Relaxed surfaces of Ba3Sb2S7 (C2/c)

Miller indices refer to the conventional cell with roughly a = 18.6 Å, b = 12.4 Å, c = 13.4 Å, beta = 110.2°. A slab's termination, or an adsorbate's site, needn't be the most stable one. Unless it was free, the lattice is the bulk crystal's, which may come from another functional.

A (001) slab (12 Ba, 28 S and 8 Sb atoms), relaxed in r2SCAN+rVV10:
48
Lattice="11.0256 0 0 4.222 10.1852 0 0 0 26.4355" pbc="T T F"
S 13.013 4.97 7.679
Ba 2.89 1.979 8.215
Ba 10.706 7.098 8.24
S 7.623 6.515 8.408
S 5.487 9.494 8.36
S 9.422 10.01 8.53
S 11.475 3.973 8.675
Sb 6.912 1.434 8.988
S 13.044 8.738 9.137
S 5.449 3.388 9.184
Ba 4.437 6.551 9.306
Sb 10.585 0.093 9.88
Sb 8.097 4.995 10.207
Ba 7.518 8.773 10.831
S 2.209 1.791 11.248
Sb 11.77 3.805 11.25
S 9.927 6.468 11.196
S 7.296 1.198 11.503
S 2.513 5.353 11.658
S 4.402 8.803 11.728
S 6.469 5.873 11.783
S 5.687 0.172 12.331
Ba 12.347 8.289 12.288
Ba 4.844 3.23 12.375
Ba 0.99 0.656 14.061
Ba 8.691 5.847 14.147
S 7.714 8.891 14.104
S 8.952 0.167 14.652
S 7.037 3.198 14.708
S 10.947 3.621 14.777
S 6.15 7.798 14.932
S 3.329 2.539 15.188
Sb 2.028 4.663 15.186
S 11.3 7.385 15.24
Ba 5.871 0.308 15.605
Sb 13.361 8.512 16.229
Sb 5.912 4.336 16.556
Ba 9.103 2.303 17.129
S 0.612 0.157 17.251
S 8.009 5.375 17.299
Sb 6.079 8.243 17.447
S 13.012 4.999 17.76
S 8.222 9.208 17.905
S 12.139 9.531 18.027
S 5.983 2.46 18.075
Ba 2.894 1.982 18.221
Ba 10.42 6.907 18.196
S 11.503 3.961 18.757

A (010) slab (24 Ba, 56 S and 16 Sb atoms), relaxed in r2SCAN+rVV10:
96
Lattice="13.1589 0 0 6.3136 17.2154 0 0 0 28.0245" pbc="T T F"
S 11.082 0.94 7.901
S 12.55 2.405 7.91
S 13.501 14.811 7.91
S 14.97 16.276 7.901
S 5.323 0.92 7.957
S 7.57 16.295 7.957
Ba 8.18 2.196 8.168
Ba 17.871 15.02 8.168
Sb 1.663 1.38 8.321
Sb 11.23 15.835 8.321
S 6.282 4.385 9.565
S 9.963 4.409 9.64
S 6.611 12.831 9.565
S 16.089 12.806 9.64
Sb 14.749 4.663 10.594
Sb 11.303 12.552 10.594
S 14.715 7.161 10.745
S 11.337 10.054 10.745
S 1.663 1.353 10.796
S 11.23 15.862 10.796
Ba 11.513 1.842 10.887
Ba 14.539 15.373 10.887
Ba 4.922 1.847 10.972
Ba 4.857 6.896 11.003
Ba 11.354 6.896 11.027
Ba 8.036 10.319 11.003
Ba 14.697 10.319 11.027
Ba 7.971 15.369 10.972
Sb 8.099 4.721 11.141
S 8.066 7.22 11.103
S 4.827 9.995 11.103
Sb 4.794 12.494 11.141
S 8.22 1.351 11.207
S 17.832 15.864 11.207
S 3.384 4.404 12.223
S 12.951 4.385 12.193
S 9.509 12.812 12.223
S 13.101 12.83 12.193
Sb 8.325 1.45 13.71
Sb 17.727 15.765 13.71
S 4.546 0.94 13.994
S 11.785 0.904 13.98
Ba 1.57 2.247 13.956
S 5.98 2.449 14.012
S 10.335 6.159 14.013
S 4.531 7.704 14.044
S 11.77 7.667 14.031
S 8.362 9.511 14.044
S 14.282 9.548 14.031
S 15.717 11.057 14.013
S 6.913 14.766 14.012
Ba 11.323 14.968 13.956
S 8.347 16.275 13.994
S 14.267 16.312 13.98
Ba 14.746 6.361 14.069
Ba 11.306 10.855 14.069
Sb 7.991 7.157 14.314
Sb 4.902 10.058 14.314
S 3.365 4.222 15.831
S 12.931 4.204 15.801
S 9.528 12.993 15.831
S 13.121 13.011 15.801
S 8.096 7.256 16.818
S 4.797 9.959 16.818
S 8.25 1.388 16.921
Sb 8.216 3.887 16.883
Sb 17.836 13.329 16.883
S 17.802 15.828 16.921
Ba 4.961 1.711 16.997
Ba 11.459 1.712 17.021
Ba 7.932 15.504 16.997
Ba 14.593 15.504 17.021
Ba 4.803 6.766 17.137
Ba 11.394 6.761 17.052
Ba 8.09 10.45 17.137
Ba 14.658 10.455 17.052
S 14.652 7.254 17.228
S 11.4 9.961 17.228
S 1.601 1.446 17.279
S 11.292 15.769 17.279
Sb 1.567 3.944 17.43
Sb 11.326 13.271 17.43
S 6.353 4.199 18.384
S 6.54 13.017 18.384
S 10.033 4.223 18.459
S 16.019 12.992 18.459
Sb 14.653 7.227 19.704
Sb 11.399 9.988 19.704
Ba 8.135 6.412 19.856
Ba 4.758 10.804 19.856
S 3.765 6.203 20.114
S 5.234 7.668 20.124
S 10.992 7.688 20.068
S 7.659 9.548 20.124
S 15.06 9.528 20.068
S 9.128 11.012 20.114

A (20-1) slab (24 Ba, 56 S and 16 Sb atoms), relaxed in r2SCAN+rVV10:
96
Lattice="12.2486 0 0 -6.1243 13.196 0 0 0 33.125" pbc="T T F"
Sb 8.731 6.914 7.948
S -0.021 11.087 8.001
S 6.377 6.71 8.097
Ba 2.946 11.822 8.592
S 9.358 4.529 8.669
S 7.367 1.248 8.827
S 11.147 1.237 8.849
S 3.064 8.615 9.382
Sb -0.368 12.817 9.643
Ba 6.133 4.033 9.757
S -3.027 8.109 9.974
Ba -0.055 4.004 10.058
S 3.043 4.78 10.246
Ba 0.057 8.98 10.327
Sb 0.406 0.14 10.356
Ba 6.077 8.695 10.471
S 9.13 4.335 10.73
S 4.949 11.68 11.152
S 1.218 11.762 11.242
S 3.064 8.501 11.457
Ba 9.087 1.212 11.607
S 0.039 1.735 12.226
Sb 3.455 1.87 12.207
Sb 3.333 6.041 12.245
S 5.841 6.031 12.229
S 5.899 1.907 12.337
S 0.085 6.17 12.27
Ba -3.116 6.732 12.86
S -3.043 12.633 12.964
S -1.231 9.397 13.191
S 7.36 9.436 13.271
S 9.16 3.615 13.778
Sb 0.359 7.842 14.144
Ba -0.026 12.249 14.091
S 3.065 3.083 14.239
Ba 6.155 12.272 14.172
Ba -0.037 3.827 14.634
S 3.047 13.053 14.566
Ba 6.138 3.921 14.735
Sb 5.764 8.289 14.692
S -3.038 12.503 15.041
S -1.247 6.67 15.533
S 7.371 6.745 15.647
S 9.175 3.502 15.855
Ba -2.995 9.401 15.968
S 6.389 1.095 16.544
S 6.03 9.971 16.526
Sb 2.744 10.055 16.517
Sb 8.868 1.068 16.608
S -0.095 1.152 16.599
S 0.265 10.028 16.581
Ba 3.129 1.722 17.157
S 3.05 7.621 17.27
S 1.247 4.379 17.478
S 4.877 4.453 17.592
S -3.038 11.816 18.084
Sb -0.36 2.834 18.433
Ba 0.013 7.202 18.39
Ba 6.087 7.297 18.491
S 3.047 11.266 18.559
S -3.06 8.04 18.886
Sb 6.483 3.281 18.981
Ba 6.155 12.047 18.953
Ba -0.026 12.07 19.034
S 3.035 7.509 19.347
S 1.235 1.687 19.854
S 4.893 1.726 19.934
S -3.043 11.687 20.161
Ba 3.008 4.391 20.265
S -0.225 9.217 20.788
S 6.209 4.954 20.855
S -0.283 5.092 20.896
Sb 9.457 5.083 20.88
Sb -2.669 9.253 20.918
S 6.163 9.388 20.899
Ba 2.963 9.911 21.518
S 9.189 2.623 21.668
S 1.218 12.557 21.883
S 4.949 12.639 21.973
S 3.006 6.788 22.395
Ba -0.048 2.428 22.654
Ba 6.182 2.143 22.798
Sb 6.531 10.983 22.769
S 9.167 6.344 22.879
Ba 6.069 7.119 23.067
S 3.098 3.014 23.151
Ba 0.009 7.09 23.368
Sb -0.368 11.502 23.482
S 9.189 2.508 23.743
S 1.243 9.875 24.298
S 5.023 9.886 24.276
S 3.234 6.594 24.456
Ba 2.946 12.497 24.533
S 0.253 4.413 25.028
S 6.103 0.036 25.124
Sb 2.607 4.209 25.177

A (110) slab (24 Ba, 56 S and 16 Sb atoms), relaxed in r2SCAN+rVV10:
96
Lattice="11.0256 0 0 -3.7676 12.608 0 0 0 34.5898" pbc="T T F"
S 3.372 6.191 8.011
S 9.12 5.642 8.403
S 1.067 12.288 8.417
Ba 4.446 3.002 8.528
Ba 2.477 9.37 8.469
Ba 10.436 1.418 8.688
S 7.43 2.396 8.751
S 4.748 11.497 8.753
S -0.348 4.561 9.247
Sb 5.319 6.82 9.339
Sb -2.08 7.996 9.298
S -2.436 11.602 9.295
Sb 7.175 0.408 10.111
S 1.9 2.652 10.213
S 0.118 8.313 10.225
Sb -0.341 11.78 10.387
S 5.197 4.896 10.839
S 4.106 8.323 10.851
Ba 1.993 5.796 11.037
S 3.411 1.618 11.21
Ba 8.3 4.28 11.264
S 7.782 7.601 11.413
Ba 6.368 10.604 11.389
S 9.304 1.156 11.513
S -2.12 11.374 13.137
Ba 0.839 1.958 13.218
S -0.324 5.032 13.26
Ba -0.951 8.313 13.376
S 3.788 10.906 13.405
Ba 5.184 6.739 13.515
S 3.121 4.233 13.72
S 2.094 7.668 13.767
Sb 7.509 0.738 14.199
S 7.103 4.267 14.28
S 5.363 9.884 14.308
Sb -0.043 12.092 14.339
Sb 1.492 5.6 14.886
S 9.62 0.971 15.298
S 7.576 7.938 15.33
S 2.521 1.012 15.782
S -0.154 10.182 15.836
Sb 8.866 4.4 15.895
S -1.865 6.925 16.22
Ba -3.299 11.084 16.157
S 6.219 0.295 16.284
Ba 4.769 3.27 16.265
Ba 2.918 9.568 16.252
S 4.081 6.498 16.71
S 7.399 4.077 17.88
Ba 8.562 1.007 18.337
Ba 6.711 7.305 18.325
S 5.261 10.28 18.306
S 2.32 3.65 18.37
Ba -0.014 12.099 18.432
Sb 2.614 6.175 18.695
S 0.608 0.393 18.754
S -2.067 9.563 18.808
S 3.904 2.637 19.259
S 1.86 9.604 19.292
Sb -1.038 4.975 19.703
S 6.117 0.691 20.282
S 4.377 6.308 20.31
Sb -3.27 11.091 20.251
Sb 3.971 9.837 20.391
S 9.386 2.907 20.823
S 8.359 6.342 20.87
Ba 6.296 3.836 21.075
Ba 1.406 2.262 21.214
S 3.924 12.277 21.185
S 0.779 5.543 21.33
Ba -0.384 8.616 21.371
S -1.193 11.809 21.453
S 2.177 9.418 23.076
S 3.698 2.974 23.176
Ba 1.345 12.579 23.201
Ba 3.18 6.295 23.326
S 8.069 8.957 23.38
Ba 9.487 4.779 23.552
S 7.374 2.252 23.739
S 6.283 5.679 23.751
Sb -2.972 11.403 24.203
S 0.336 2.262 24.365
S -1.445 7.923 24.377
Sb 4.305 10.167 24.479
Sb 2.534 2.579 25.292
Sb 6.161 3.755 25.251
S 0.803 6.014 25.343
S -0.877 11.581 25.295
S 4.05 8.179 25.839
S 2.965 11.685 25.837
Ba 1.044 9.157 25.901
Ba 9.003 1.205 26.121
Ba 7.034 7.573 26.061
S 2.361 4.933 26.187
S 6.645 10.895 26.173
S 8.108 4.384 26.579
